Relaxed surfaces of CoPt2 (P-3m1)

Miller indices refer to the conventional cell with roughly a = 2.7 Å, c = 6.6 Å. A slab's termination, or an adsorbate's site, needn't be the most stable one. Unless it was free, the lattice is the bulk crystal's, which may come from another functional.

A (0001) slab (2 Co and 4 Pt atoms), relaxed in RPBE:
6
Lattice="2.7557 0 0 -1.3779 2.3865 0 0 0 25.1395" pbc="T T F"
Pt 1.378 0.796 7.109
Co 0 0 9.218
Pt 0 1.591 11.33
Pt 1.378 0.796 13.81
Co 0 0 15.921
Pt 0 1.591 18.03

A (0001) slab with H added as an adsorbate (14 Co, 1 H and 28 Pt atoms, net moment 0.6 μB), relaxed in RPBE with the first 21 atoms held:
43
Lattice="-1.3779 7.1595 0 -6.8893 2.3865 0 0 0 25.1395" pbc="T T F"
Pt -1.378 0.796 5.859
Pt -5.511 3.182 5.859
Pt -2.756 3.182 5.859
Pt -6.889 5.569 5.859
Pt -4.134 5.569 5.859
Pt -1.378 5.569 5.859
Pt -5.511 7.955 5.859
Co 0 0 7.968
Co -4.134 2.387 7.968
Co -1.378 2.387 7.968
Co -5.511 4.773 7.968
Co -2.756 4.773 7.968
Co -6.889 7.16 7.968
Co -4.134 7.16 7.968
Pt -2.756 1.591 10.08
Pt -6.889 3.978 10.08
Pt -4.134 3.978 10.08
Pt -1.378 3.978 10.08
Pt -5.511 6.364 10.08
Pt -2.756 6.364 10.08
Pt -6.889 8.751 10.08
Pt -1.378 0.796 12.568
Pt -5.513 3.182 12.561
Pt -2.755 3.181 12.561
Pt -6.891 5.568 12.56
Pt -4.133 5.57 12.561
Pt -1.378 5.57 12.56
Pt -5.51 7.954 12.56
Co -6.887 2.386 14.679
Co -4.13 2.381 14.664
Co -1.378 2.389 14.679
Co -5.518 4.773 14.664
Co -2.752 4.779 14.664
Co -6.889 7.16 14.667
Co -4.135 7.158 14.679
Pt -2.783 1.605 16.826
Pt -6.863 3.995 16.826
Pt -4.134 3.978 16.774
Pt -1.379 3.991 16.784
Pt -2.754 6.333 16.826
Pt -5.522 6.357 16.784
Pt -6.877 8.745 16.784
H -1.378 0.796 17.748

A (0001) slab with H added as an adsorbate (14 Co, 1 H and 28 Pt atoms, net moment 0.5 μB), relaxed in RPBE with the first 21 atoms held:
43
Lattice="-1.3779 7.1595 0 -6.8893 2.3865 0 0 0 25.1395" pbc="T T F"
Pt -1.378 0.796 5.859
Pt -5.511 3.182 5.859
Pt -2.756 3.182 5.859
Pt -6.889 5.569 5.859
Pt -4.134 5.569 5.859
Pt -1.378 5.569 5.859
Pt -5.511 7.955 5.859
Co 0 0 7.968
Co -4.134 2.387 7.968
Co -1.378 2.387 7.968
Co -5.511 4.773 7.968
Co -2.756 4.773 7.968
Co -6.889 7.16 7.968
Co -4.134 7.16 7.968
Pt -2.756 1.591 10.08
Pt -6.889 3.978 10.08
Pt -4.134 3.978 10.08
Pt -1.378 3.978 10.08
Pt -5.511 6.364 10.08
Pt -2.756 6.364 10.08
Pt -6.889 8.751 10.08
Pt -1.376 0.793 12.564
Pt -5.514 3.182 12.564
Pt -2.756 3.182 12.567
Pt -6.89 5.57 12.56
Pt -4.134 5.567 12.56
Pt -1.377 5.571 12.564
Pt -5.51 7.955 12.56
Co 0 0 14.681
Co -4.141 2.377 14.671
Co -1.366 2.384 14.671
Co -5.524 4.773 14.669
Co -2.76 4.784 14.671
Co -4.127 7.149 14.669
Co -6.883 7.17 14.669
Pt -2.773 1.597 16.779
Pt -6.89 4.009 16.839
Pt -4.12 3.99 16.779
Pt -1.374 3.959 16.779
Pt -2.783 6.348 16.839
Pt -5.511 6.364 16.785
Pt -6.862 8.735 16.839
H 0 0 17.74

A (0001) slab with CO added as an adsorbate (1 C, 14 Co, 1 O and 28 Pt atoms, net moment 0.6 μB), relaxed in RPBE with the first 21 atoms held:
44
Lattice="-1.3779 7.1595 0 -6.8893 2.3865 0 0 0 25.1395" pbc="T T F"
Pt -1.378 0.796 5.859
Pt -5.511 3.182 5.859
Pt -2.756 3.182 5.859
Pt -6.889 5.569 5.859
Pt -4.134 5.569 5.859
Pt -1.378 5.569 5.859
Pt -5.511 7.955 5.859
Co 0 0 7.968
Co -4.134 2.387 7.968
Co -1.378 2.387 7.968
Co -5.511 4.773 7.968
Co -2.756 4.773 7.968
Co -6.889 7.16 7.968
Co -4.134 7.16 7.968
Pt -2.756 1.591 10.08
Pt -6.889 3.978 10.08
Pt -4.134 3.978 10.08
Pt -1.378 3.978 10.08
Pt -5.511 6.364 10.08
Pt -2.756 6.364 10.08
Pt -6.889 8.751 10.08
Pt -1.379 0.793 12.546
Pt -5.51 3.182 12.547
Pt -6.891 5.569 12.547
Pt -2.75 3.18 12.578
Pt -4.138 5.563 12.578
Pt -1.381 5.574 12.578
Pt -5.512 7.954 12.562
Co -1.294 2.331 14.689
Co -4.155 2.396 14.664
Co -6.885 2.486 14.688
Co -5.602 4.727 14.689
Co -2.757 4.773 14.675
Co -6.888 7.135 14.664
Co -4.115 7.171 14.664
Pt -2.775 1.592 16.766
Pt -4.119 3.978 16.768
Pt -1.388 3.989 16.768
Pt -2.763 6.349 16.768
Pt -5.502 6.378 16.765
Pt -6.883 8.733 16.765
Pt -6.89 3.976 17.042
C -6.895 3.971 18.945
O -6.901 3.964 20.099
